Relaxed structures from a DFT study of Sc on C's site at the coherent twin boundary on (111) in C (Fd-3m)

They can include metastable forms and reference structures, such as a clean host or a free molecule. Learned potentials proposed many of the starting structures, and made any amorphous part.

A guest at one site (C431Sc, charge -1), relaxed in r2SCAN:
432
Lattice="7.5515 -4.3599 0 0 8.7197 0 0 0 37.0507" pbc="T T T"
C 6.276 -2.187 1.48
C 2.505 -0.006 1.484
C 5.021 -0.008 1.486
C 7.54 -0.021 1.47
C 1.248 2.171 1.484
C 3.766 2.173 1.483
C 6.28 2.167 1.483
C 2.504 4.351 1.486
C 5.018 4.354 1.483
C 7.54 4.352 1.492
C 1.245 6.527 1.48
C 3.753 6.538 1.47
C 7.539 -2.912 2.002
C 3.759 -0.731 1.997
C 6.279 -0.739 1.995
C 2.511 1.449 1.995
C 5.022 1.445 2
C 7.539 1.42 1.971
C 1.248 3.619 1.997
C 3.763 3.625 2
C 6.281 3.625 2.003
C 2.501 5.806 1.995
C 5 5.818 1.971
C 1.248 7.983 2.002
C 7.536 -2.908 3.544
C 3.76 -0.727 3.544
C 6.277 -0.738 3.54
C 2.509 1.448 3.531
C 5.023 1.442 3.544
C 7.541 1.41 3.487
C 1.251 3.618 3.544
C 3.762 3.627 3.544
C 6.279 3.624 3.546
C 2.501 5.803 3.54
C 4.993 5.824 3.487
C 1.251 7.978 3.544
C 6.232 -3.596 4.012
C 6.28 0.705 4.047
C 3.751 5.084 4.047
C 0.003 7.193 4.012
C 7.541 -1.461 4.063
C 5.01 -1.447 4.05
C 1.258 0.725 4.067
C 3.764 0.724 4.062
C 2.51 2.896 4.062
C 5.026 2.901 4.056
C 1.253 5.06 4.05
C 2.506 7.26 4.063
C 5.997 -3.409 5.444
C 0.047 6.897 5.444
C 7.545 -1.46 5.614
C 4.998 -1.408 5.62
C 3.783 0.73 5.622
C 6.27 0.681 5.612
C 1.357 0.782 5.573
C 2.525 2.909 5.622
C 5.041 2.909 5.594
C 1.281 5.031 5.62
C 3.726 5.088 5.612
C 2.509 7.262 5.614
C 3.758 -2.169 6.131
C 6.243 -2.128 6.108
C 2.517 0.011 6.129
C 5.014 0.006 6.127
C 6.308 2.104 6.093
C 1.269 2.172 6.129
C 3.783 2.183 6.131
C 0.001 4.337 6.131
C 2.513 4.337 6.127
C 4.977 4.409 6.093
C 1.279 6.469 6.108
Sc 7.224 4.17 6.238
C 3.777 -2.169 7.684
C 6.297 -2.179 7.689
C 2.528 0.008 7.697
C 5.043 0.007 7.682
C 1.272 2.184 7.697
C 3.794 2.189 7.683
C 6.327 2.182 7.687
C 0.011 4.353 7.684
C 2.529 4.362 7.682
C 5.054 4.386 7.687
C 1.263 6.541 7.689
C 0.071 0.04 8.036
C 5.042 -2.893 8.208
C 3.786 -0.714 8.207
C 6.301 -0.724 8.204
C 2.532 1.461 8.209
C 5.053 1.464 8.2
C 1.275 3.634 8.207
C 3.795 3.643 8.2
C 0.017 5.811 8.208
C 2.524 5.818 8.204
C 1.292 -0.72 8.284
C 0.024 1.477 8.284
C 6.328 3.652 8.285
C 5.05 -2.899 9.784
C 1.307 -0.739 9.84
C 3.794 -0.719 9.782
C 6.305 -0.716 9.781
C 0.015 1.499 9.84
C 2.53 1.459 9.785
C 5.048 1.461 9.778
C 1.275 3.644 9.782
C 3.79 3.64 9.778
C 6.292 3.632 9.83
C 0.016 5.821 9.784
C 2.533 5.817 9.781
C 3.792 -2.174 10.298
C 6.303 -2.161 10.32
C 0.02 0.011 10.341
C 2.544 0.005 10.321
C 5.049 0.008 10.296
C 1.277 2.199 10.321
C 3.789 2.187 10.296
C 6.304 2.181 10.313
C 0.014 4.369 10.298
C 2.533 4.367 10.296
C 5.042 4.367 10.313
C 1.281 6.538 10.32
C 3.789 -2.173 11.843
C 5.048 0.008 11.842
C 3.79 2.187 11.842
C 6.306 2.181 11.85
C 0.014 4.366 11.843
C 2.532 4.366 11.842
C 5.043 4.369 11.85
C 6.3 -2.167 11.853
C 0.015 0.008 11.862
C 2.539 0.01 11.854
C 1.279 2.192 11.854
C 1.274 6.538 11.853
C 6.303 -3.624 12.365
C 2.532 -1.448 12.361
C 5.045 -1.444 12.361
C 1.276 0.736 12.366
C 3.792 0.735 12.361
C 6.306 0.731 12.36
C 0.013 2.915 12.361
C 2.534 2.915 12.361
C 5.047 2.913 12.359
C 1.272 5.089 12.361
C 3.787 5.094 12.36
C 0.014 7.269 12.365
C 6.303 -3.626 13.9
C 2.53 -1.448 13.899
C 5.044 -1.446 13.899
C 1.273 0.734 13.901
C 3.79 0.734 13.9
C 6.305 0.731 13.899
C 0.012 2.913 13.899
C 2.532 2.914 13.9
C 5.046 2.912 13.898
C 1.271 5.089 13.899
C 3.786 5.093 13.899
C 0.012 7.27 13.9
C 5.044 -2.9 14.412
C 1.271 -0.721 14.412
C 3.787 -0.72 14.413
C 6.304 -0.721 14.412
C 0.012 1.459 14.412
C 2.531 1.46 14.413
C 5.047 1.459 14.412
C 1.271 3.638 14.413
C 3.788 3.639 14.412
C 6.304 3.639 14.411
C 0.012 5.817 14.412
C 2.528 5.818 14.412
C 5.044 -2.901 15.95
C 1.269 -0.722 15.95
C 6.303 -0.722 15.95
C 0.01 1.458 15.95
C 5.045 1.458 15.95
C 3.786 3.638 15.95
C 6.303 3.638 15.949
C 0.01 5.817 15.95
C 2.527 5.818 15.95
C 3.785 -0.722 15.95
C 2.528 1.458 15.95
C 1.269 3.637 15.95
C 3.785 -2.175 16.463
C 6.302 -2.176 16.462
C 0.009 0.004 16.462
C 2.527 0.005 16.463
C 5.044 0.004 16.463
C 1.268 2.184 16.463
C 3.786 2.185 16.463
C 6.303 2.184 16.462
C 0.009 4.364 16.463
C 2.527 4.364 16.463
C 5.044 4.364 16.462
C 1.268 6.544 16.462
C 3.783 -2.176 18
C 6.301 -2.177 18
C 0.008 0.003 18
C 2.525 0.004 18
C 5.042 0.003 18
C 1.266 2.183 18
C 3.784 2.184 18
C 6.301 2.183 18
C 0.008 4.363 18
C 2.525 4.363 18
C 5.042 4.363 18
C 1.266 6.543 18
C 6.3 -3.63 18.513
C 2.524 -1.45 18.513
C 5.042 -1.45 18.513
C 1.266 0.73 18.513
C 3.783 0.73 18.513
C 6.3 0.73 18.513
C 0.007 2.91 18.513
C 2.525 2.91 18.513
C 5.042 2.91 18.513
C 1.266 5.09 18.513
C 3.783 5.09 18.513
C 0.007 7.27 18.513
C 6.299 -3.631 20.05
C 2.523 -1.451 20.05
C 5.04 -1.451 20.05
C 1.264 0.729 20.05
C 3.781 0.729 20.05
C 6.299 0.729 20.05
C 0.006 2.909 20.05
C 2.523 2.909 20.05
C 5.04 2.909 20.05
C 1.264 5.089 20.05
C 3.781 5.089 20.05
C 0.006 7.269 20.05
C 5.04 -2.905 20.563
C 1.264 -0.725 20.563
C 3.781 -0.725 20.563
C 6.298 -0.725 20.563
C 0.005 1.455 20.563
C 2.522 1.455 20.563
C 5.04 1.455 20.563
C 1.264 3.635 20.563
C 3.781 3.635 20.563
C 6.298 3.635 20.563
C 0.005 5.815 20.563
C 2.522 5.815 20.563
C 5.038 -2.906 22.101
C 1.262 -0.726 22.101
C 3.779 -0.726 22.101
C 6.297 -0.726 22.101
C 0.004 1.454 22.101
C 2.521 1.454 22.101
C 5.038 1.454 22.101
C 1.262 3.634 22.101
C 3.779 3.634 22.101
C 6.297 3.634 22.101
C 0.004 5.814 22.101
C 2.521 5.814 22.101
C 3.779 -2.179 22.613
C 6.296 -2.179 22.613
C 0.003 0.001 22.613
C 2.52 0.001 22.613
C 5.037 0.001 22.613
C 1.262 2.181 22.613
C 3.779 2.181 22.613
C 6.296 2.181 22.613
C 0.003 4.361 22.613
C 2.52 4.361 22.613
C 5.037 4.361 22.613
C 1.262 6.54 22.613
C 3.777 -2.18 24.151
C 6.294 -2.18 24.151
C 0.001 0 24.151
C 2.519 0 24.151
C 5.036 0 24.151
C 1.26 2.18 24.151
C 3.777 2.18 24.151
C 6.294 2.18 24.151
C 0.001 4.36 24.151
C 2.519 4.36 24.151
C 5.036 4.36 24.151
C 1.26 6.54 24.151
C 6.294 -3.634 24.664
C 2.518 -1.454 24.664
C 5.035 -1.454 24.664
C 1.26 0.726 24.664
C 3.777 0.726 24.664
C 6.294 0.726 24.664
C 0.001 2.906 24.664
C 2.518 2.906 24.664
C 5.035 2.906 24.664
C 1.26 5.086 24.664
C 3.777 5.086 24.664
C 0.001 7.266 24.664
C 5.034 -1.455 26.2
C 1.258 0.725 26.2
C 3.775 0.725 26.2
C 6.292 0.725 26.2
C -0.001 2.905 26.2
C 2.516 2.905 26.2
C 5.034 2.905 26.2
C 1.258 5.085 26.2
C 3.775 5.085 26.2
C 6.292 5.085 26.2
C -0.001 7.265 26.2
C 2.516 7.265 26.2
C 7.55 -2.908 26.716
C 3.775 -0.728 26.716
C 6.292 -0.728 26.716
C 2.516 1.452 26.716
C 5.033 1.452 26.716
C 7.55 1.451 26.716
C 1.257 3.631 26.716
C 3.775 3.631 26.716
C 6.292 3.631 26.716
C 2.516 5.811 26.716
C 5.033 5.811 26.716
C 1.257 7.991 26.716
C 7.548 -2.909 28.278
C 3.773 -0.73 28.278
C 6.29 -0.73 28.278
C 2.514 1.45 28.278
C 5.031 1.45 28.278
C 7.548 1.45 28.278
C 1.256 3.63 28.278
C 3.773 3.63 28.278
C 6.29 3.63 28.278
C 2.514 5.81 28.278
C 5.031 5.81 28.278
C 1.256 7.99 28.278
C 5.031 -1.456 28.794
C 7.548 -1.456 28.794
C 1.255 0.723 28.794
C 3.772 0.723 28.794
C 6.289 0.723 28.794
C 2.514 2.903 28.794
C 5.031 2.903 28.794
C 7.548 2.903 28.794
C 1.255 5.083 28.794
C 3.772 5.083 28.794
C 6.289 5.083 28.794
C 2.514 7.263 28.794
C 5.029 -1.457 30.331
C 7.546 -1.457 30.331
C 1.253 0.723 30.33
C 3.771 0.723 30.331
C 6.288 0.723 30.331
C 2.512 2.902 30.331
C 5.029 2.902 30.331
C 7.546 2.902 30.33
C 1.253 5.082 30.331
C 3.771 5.082 30.331
C 6.288 5.082 30.33
C 2.512 7.262 30.331
C 6.287 -2.184 30.843
C 2.511 -0.004 30.843
C 5.029 -0.004 30.843
C 7.546 -0.004 30.843
C 1.253 2.175 30.843
C 3.77 2.176 30.843
C 6.287 2.176 30.843
C 2.511 4.355 30.843
C 5.029 4.355 30.843
C 7.546 4.355 30.843
C 1.253 6.535 30.843
C 3.77 6.535 30.843
C 6.286 -2.185 32.381
C 2.51 -0.005 32.381
C 5.027 -0.005 32.381
C 7.544 -0.005 32.381
C 1.251 2.174 32.381
C 3.768 2.175 32.381
C 6.286 2.175 32.381
C 2.51 4.354 32.381
C 5.027 4.355 32.381
C 7.544 4.354 32.38
C 1.251 6.535 32.381
C 3.768 6.535 32.381
C 7.544 -2.913 32.893
C 3.768 -0.732 32.893
C 6.285 -0.732 32.893
C 2.509 1.448 32.894
C 5.027 1.448 32.894
C 7.544 1.448 32.894
C 1.251 3.627 32.893
C 3.768 3.628 32.894
C 6.285 3.628 32.894
C 2.509 5.808 32.893
C 5.027 5.807 32.894
C 1.25 7.988 32.893
C 7.542 -2.914 34.431
C 3.766 -0.733 34.431
C 6.284 -0.734 34.431
C 2.508 1.447 34.432
C 5.025 1.447 34.431
C 7.542 1.447 34.432
C 1.249 3.626 34.431
C 3.766 3.627 34.431
C 6.284 3.627 34.432
C 2.507 5.807 34.431
C 5.025 5.807 34.432
C 1.248 7.987 34.431
C 5.024 -1.459 34.944
C 7.542 -1.462 34.942
C 1.248 0.72 34.945
C 3.766 0.72 34.945
C 6.283 0.719 34.944
C 2.508 2.9 34.945
C 5.025 2.9 34.944
C 7.541 2.9 34.945
C 1.249 5.079 34.944
C 3.765 5.08 34.944
C 6.283 5.079 34.945
C 2.506 7.261 34.942
C 5.022 -1.46 36.481
C 7.541 -1.464 36.477
C 1.247 0.719 36.484
C 3.765 0.72 36.483
C 6.282 0.717 36.482
C 2.507 2.899 36.483
C 5.023 2.899 36.481
C 7.54 2.899 36.484
C 1.247 5.077 36.481
C 3.763 5.08 36.482
C 6.282 5.078 36.484
C 2.503 7.261 36.477
C 6.281 -2.188 36.993
C 2.505 -0.007 36.995
C 5.022 -0.008 36.996
C 7.54 -0.016 36.988
C 1.248 2.171 36.995
C 3.766 2.173 36.995
C 6.28 2.172 36.995
C 2.506 4.352 36.996
C 5.022 4.351 36.995
C 7.54 4.352 37
C 1.247 6.532 36.993
C 3.757 6.536 36.988

A guest at one site (C431Sc, charge -1), relaxed in r2SCAN:
432
Lattice="7.5515 -4.3599 0 0 8.7197 0 0 0 37.0507" pbc="T T T"
C 6.278 -2.172 1.467
C 2.526 -0.005 1.477
C 5.036 0.001 1.496
C 7.551 0 1.496
C 1.259 2.189 1.477
C 3.791 2.188 1.467
C 6.294 2.178 1.496
C 2.519 4.36 1.496
C 5.034 4.361 1.496
C 7.544 4.355 1.477
C 1.259 6.522 1.467
C 3.776 6.538 1.496
C 5.033 -2.906 2.007
C 7.519 -2.888 1.965
C 3.779 -0.729 2.008
C 6.292 -0.726 2.007
C 2.55 1.472 1.964
C 5.036 1.454 2.007
C 1.259 3.636 2.008
C 3.778 3.634 2.007
C 6.29 3.631 2.008
C 0 5.811 2.007
C 2.518 5.811 2.007
C 1.259 7.955 1.965
C 7.544 -2.902 3.486
C 2.526 1.458 3.486
C 1.259 7.983 3.486
C 5.038 -2.91 3.56
C 3.781 -0.73 3.56
C 6.298 -0.729 3.56
C 5.031 1.45 3.56
C 1.259 3.638 3.56
C 3.772 3.631 3.56
C 6.289 3.63 3.56
C 0 5.817 3.56
C 2.518 5.817 3.56
C 1.259 0.726 3.68
C 5.043 -1.458 4.079
C 2.525 -1.448 4.073
C 3.775 0.717 4.073
C 6.293 0.726 4.077
C 0.009 2.91 4.073
C 2.509 2.91 4.073
C 5.027 2.901 4.079
C 7.545 2.912 4.073
C 1.259 5.095 4.079
C 3.776 5.086 4.077
C 6.295 5.077 4.073
C 5.049 -1.462 5.632
Sc 1.259 0.726 5.565
C 6.293 0.726 5.634
C 5.02 2.898 5.632
C 1.259 5.103 5.632
C 3.776 5.086 5.634
C 2.563 -1.48 5.651
C 3.821 0.7 5.651
C 7.507 2.88 5.651
C 0 2.958 5.651
C 2.518 2.958 5.651
C 6.248 5.06 5.651
C 5.077 -0.005 6.143
C 7.535 0.038 6.143
C 6.268 2.145 6.143
C 2.535 4.398 6.143
C 4.993 4.355 6.143
C 3.801 6.505 6.143
C 6.298 -2.183 6.155
C 3.771 2.177 6.155
C 1.259 6.545 6.155
C 2.785 -0.155 6.273
C 1.259 2.489 6.273
C 7.284 4.205 6.273
C 6.293 -2.18 7.7
C 2.563 -0.027 7.727
C 5.046 -0.005 7.706
C 7.55 0.012 7.706
C 1.259 2.232 7.727
C 3.776 2.179 7.7
C 6.284 2.172 7.706
C 7.507 4.333 7.727
C 2.519 4.372 7.706
C 5.023 4.355 7.706
C 1.259 6.54 7.7
C 3.786 6.532 7.706
C 7.547 -2.904 8.217
C 6.298 -0.724 8.221
C 5.035 1.447 8.221
C 2.523 1.456 8.217
C 7.547 1.456 8.221
C 3.771 3.636 8.221
C 2.523 5.816 8.221
C 5.035 5.807 8.221
C 1.259 7.987 8.217
C 3.8 -0.741 8.263
C 6.27 3.619 8.263
C 1.259 3.66 8.263
C 7.55 -2.906 9.784
C 3.793 -0.737 9.807
C 6.298 -0.727 9.79
C 5.033 1.449 9.79
C 2.52 1.454 9.784
C 7.549 1.456 9.79
C 3.772 3.633 9.79
C 6.276 3.623 9.807
C 1.259 3.652 9.807
C 2.52 5.816 9.79
C 5.037 5.809 9.79
C 1.259 7.99 9.784
C 6.295 -2.181 10.305
C 2.521 -0.002 10.304
C 5.041 -0.002 10.314
C 1.259 2.183 10.304
C 3.775 2.179 10.305
C 6.289 2.176 10.314
C -0.001 4.365 10.314
C 2.519 4.365 10.314
C 5.029 4.357 10.314
C 7.549 4.358 10.304
C 1.259 6.541 10.305
C 3.781 6.535 10.314
C 6.294 -2.181 11.844
C 0 0 11.842
C 2.518 0 11.842
C 5.038 0 11.849
C 7.55 0.002 11.849
C 1.259 2.18 11.842
C 3.776 2.179 11.844
C 6.292 2.177 11.849
C 2.52 4.362 11.849
C 5.032 4.36 11.849
C 1.259 6.54 11.844
C 3.777 6.536 11.849
C 6.293 -3.634 12.357
C 2.518 -1.454 12.357
C 5.036 -1.454 12.36
C 1.259 0.726 12.356
C 3.776 0.726 12.357
C 6.293 0.726 12.365
C 0 2.906 12.357
C 2.518 2.906 12.357
C 5.034 2.906 12.36
C 1.259 5.087 12.36
C 3.776 5.086 12.365
C 0 7.266 12.357
C 6.294 -3.634 13.896
C 2.518 -1.453 13.896
C 5.035 -1.454 13.897
C 1.259 0.726 13.895
C 3.776 0.726 13.896
C 6.293 0.726 13.9
C 0.001 2.906 13.896
C 2.517 2.906 13.896
C 5.034 2.906 13.897
C 1.259 5.087 13.897
C 3.776 5.086 13.9
C 0.001 7.266 13.896
C 5.035 -2.907 14.41
C 1.259 -0.727 14.409
C 3.776 -0.727 14.409
C 6.294 -0.727 14.41
C 0.001 1.453 14.409
C 2.517 1.453 14.409
C 5.034 1.453 14.41
C 1.259 3.633 14.409
C 3.776 3.633 14.41
C 6.293 3.633 14.409
C 0.001 5.813 14.41
C 2.517 5.813 14.41
C 5.035 -2.907 15.948
C 1.259 -0.727 15.947
C 3.776 -0.727 15.947
C 6.294 -0.727 15.948
C 0.001 1.453 15.947
C 2.517 1.453 15.947
C 5.034 1.453 15.948
C 1.259 3.633 15.947
C 3.776 3.632 15.948
C 6.293 3.633 15.947
C 0.001 5.813 15.948
C 2.517 5.813 15.948
C 3.776 -2.18 16.46
C 6.294 -2.18 16.461
C 0 0 16.46
C 2.518 0 16.46
C 5.035 -0.001 16.46
C 1.259 2.179 16.46
C 3.776 2.179 16.461
C 6.293 2.18 16.46
C 0.001 4.359 16.46
C 2.517 4.359 16.46
C 5.035 4.359 16.46
C 1.259 6.54 16.461
C 3.776 -2.18 17.998
C 6.294 -2.18 17.998
C 0 0 17.998
C 2.518 0 17.998
C 5.035 0 17.998
C 1.259 2.18 17.998
C 3.776 2.179 17.998
C 6.293 2.18 17.998
C 0.001 4.359 17.998
C 2.518 4.359 17.998
C 5.035 4.359 17.998
C 1.259 6.54 17.998
C 6.293 -3.634 18.511
C 2.518 -1.454 18.511
C 5.035 -1.454 18.511
C 1.259 0.726 18.511
C 3.776 0.726 18.511
C 6.293 0.726 18.511
C 0.001 2.906 18.511
C 2.518 2.906 18.511
C 5.035 2.906 18.511
C 1.259 5.086 18.511
C 3.776 5.086 18.511
C 0 7.266 18.511
C 6.293 -3.634 20.049
C 2.518 -1.454 20.049
C 5.035 -1.454 20.049
C 1.259 0.726 20.049
C 3.776 0.726 20.049
C 6.293 0.726 20.049
C 0 2.906 20.049
C 2.518 2.906 20.049
C 5.035 2.906 20.049
C 1.259 5.086 20.049
C 3.776 5.086 20.049
C 0 7.266 20.049
C 5.035 -2.907 20.562
C 1.259 -0.727 20.562
C 3.776 -0.727 20.562
C 6.293 -0.727 20.562
C 0 1.453 20.562
C 2.518 1.453 20.562
C 5.035 1.453 20.562
C 1.259 3.633 20.562
C 3.776 3.633 20.562
C 6.293 3.633 20.562
C 0 5.813 20.562
C 2.518 5.813 20.562
C 5.035 -2.907 22.099
C 1.259 -0.727 22.099
C 3.776 -0.727 22.099
C 6.293 -0.727 22.099
C 0 1.453 22.099
C 2.518 1.453 22.099
C 5.035 1.453 22.099
C 1.259 3.633 22.099
C 3.776 3.633 22.099
C 6.293 3.633 22.099
C 0 5.813 22.099
C 2.518 5.813 22.099
C 3.776 -2.18 22.612
C 6.293 -2.18 22.612
C 0 0 22.612
C 2.518 0 22.612
C 5.035 0 22.612
C 1.259 2.18 22.612
C 3.776 2.18 22.612
C 6.293 2.18 22.612
C 0 4.359 22.612
C 2.518 4.359 22.612
C 5.035 4.359 22.612
C 1.259 6.539 22.612
C 3.776 -2.18 24.15
C 6.293 -2.18 24.15
C 0 0 24.15
C 2.518 0 24.15
C 5.035 0 24.15
C 1.259 2.18 24.15
C 3.776 2.18 24.15
C 6.293 2.18 24.15
C 0 4.359 24.15
C 2.518 4.359 24.15
C 5.035 4.359 24.15
C 1.259 6.539 24.15
C 6.293 -3.634 24.663
C 2.518 -1.454 24.663
C 5.035 -1.454 24.663
C 1.259 0.726 24.663
C 3.776 0.726 24.663
C 6.293 0.726 24.663
C 0 2.906 24.663
C 2.518 2.906 24.663
C 5.035 2.906 24.663
C 1.259 5.086 24.663
C 3.776 5.086 24.663
C 0 7.266 24.663
C 6.293 -3.634 26.199
C 2.518 -1.454 26.199
C 5.035 -1.454 26.199
C 1.259 0.726 26.199
C 3.776 0.726 26.199
C 6.293 0.726 26.199
C 0 2.906 26.199
C 2.518 2.906 26.199
C 5.035 2.906 26.199
C 1.259 5.086 26.199
C 3.776 5.086 26.199
C 0 7.266 26.199
C 5.035 -2.907 26.716
C 1.259 -0.727 26.716
C 3.776 -0.727 26.716
C 6.293 -0.727 26.716
C 0 1.453 26.716
C 2.518 1.453 26.716
C 5.035 1.453 26.716
C 1.259 3.633 26.716
C 3.776 3.633 26.716
C 6.293 3.633 26.716
C 0 5.813 26.716
C 2.518 5.813 26.716
C 5.035 -2.907 28.278
C 1.259 -0.727 28.278
C 3.776 -0.727 28.278
C 6.293 -0.727 28.278
C 0 1.453 28.278
C 2.518 1.453 28.278
C 5.035 1.453 28.278
C 1.259 3.633 28.278
C 3.776 3.633 28.278
C 6.293 3.633 28.278
C 0 5.813 28.278
C 2.518 5.813 28.278
C 6.293 -3.634 28.794
C 2.518 -1.454 28.794
C 5.035 -1.454 28.794
C 1.259 0.726 28.794
C 3.776 0.726 28.794
C 6.293 0.726 28.794
C 0 2.906 28.794
C 2.518 2.906 28.794
C 5.035 2.906 28.794
C 1.259 5.086 28.794
C 3.776 5.086 28.794
C 0 7.266 28.794
C 6.293 -3.634 30.331
C 2.518 -1.454 30.331
C 5.035 -1.454 30.331
C 1.259 0.726 30.331
C 3.776 0.726 30.331
C 6.293 0.726 30.331
C 0 2.906 30.331
C 2.518 2.906 30.331
C 5.035 2.906 30.331
C 1.259 5.086 30.331
C 3.776 5.086 30.331
C 0.001 7.266 30.331
C 3.776 -2.18 30.844
C 6.293 -2.18 30.844
C 0.001 0 30.844
C 2.517 0 30.844
C 5.035 0 30.844
C 1.259 2.179 30.844
C 3.776 2.18 30.844
C 6.293 2.18 30.844
C 0 4.359 30.844
C 2.518 4.359 30.844
C 5.035 4.36 30.844
C 1.259 6.539 30.844
C 3.776 -2.18 32.381
C 6.293 -2.18 32.382
C 0.001 0 32.382
C 2.517 0 32.382
C 5.035 0 32.381
C 1.259 2.179 32.382
C 3.776 2.18 32.382
C 6.294 2.18 32.381
C 0 4.359 32.381
C 2.518 4.359 32.381
C 5.035 4.36 32.381
C 1.259 6.539 32.382
C 5.034 -2.907 32.894
C 1.259 -0.727 32.895
C 3.776 -0.727 32.894
C 6.293 -0.727 32.894
C 0 1.453 32.895
C 2.518 1.453 32.895
C 5.035 1.453 32.894
C 1.259 3.632 32.894
C 3.777 3.633 32.894
C 6.294 3.633 32.894
C 0 5.812 32.894
C 2.518 5.812 32.894
C 5.034 -2.906 34.433
C 1.259 -0.728 34.434
C 3.775 -0.727 34.431
C 6.292 -0.726 34.433
C 0 1.453 34.434
C 2.518 1.453 34.434
C 5.036 1.453 34.433
C 1.259 3.632 34.431
C 3.777 3.633 34.433
C 6.294 3.633 34.431
C 0 5.811 34.433
C 2.518 5.811 34.433
C 6.292 -3.633 34.945
C 5.032 -1.452 34.944
C 1.259 0.726 34.947
C 3.778 0.727 34.945
C 6.293 0.726 34.947
C 0 2.907 34.945
C 2.519 2.907 34.945
C 5.038 2.908 34.944
C 1.259 5.082 34.944
C 3.776 5.086 34.947
C 0 7.265 34.945
C 2.518 7.265 34.945
C 6.29 -3.632 36.483
C 5.03 -1.451 36.48
C 7.549 -1.452 36.483
C 1.259 0.726 36.486
C 3.779 0.728 36.483
C 6.293 0.726 36.488
C 2.52 2.908 36.483
C 5.039 2.909 36.48
C 1.259 5.081 36.48
C 3.776 5.086 36.488
C 0 7.263 36.483
C 2.518 7.263 36.483
C 6.283 -2.174 36.988
C 2.521 -0.003 36.995
C 5.035 0 37.001
C 1.259 2.184 36.995
C 3.787 2.186 36.988
C 6.294 2.179 37.001
C 0 4.359 37.001
C 2.518 4.359 37.001
C 5.035 4.36 37.001
C 7.548 4.357 36.995
C 1.259 6.527 36.988
C 3.775 6.539 37.001
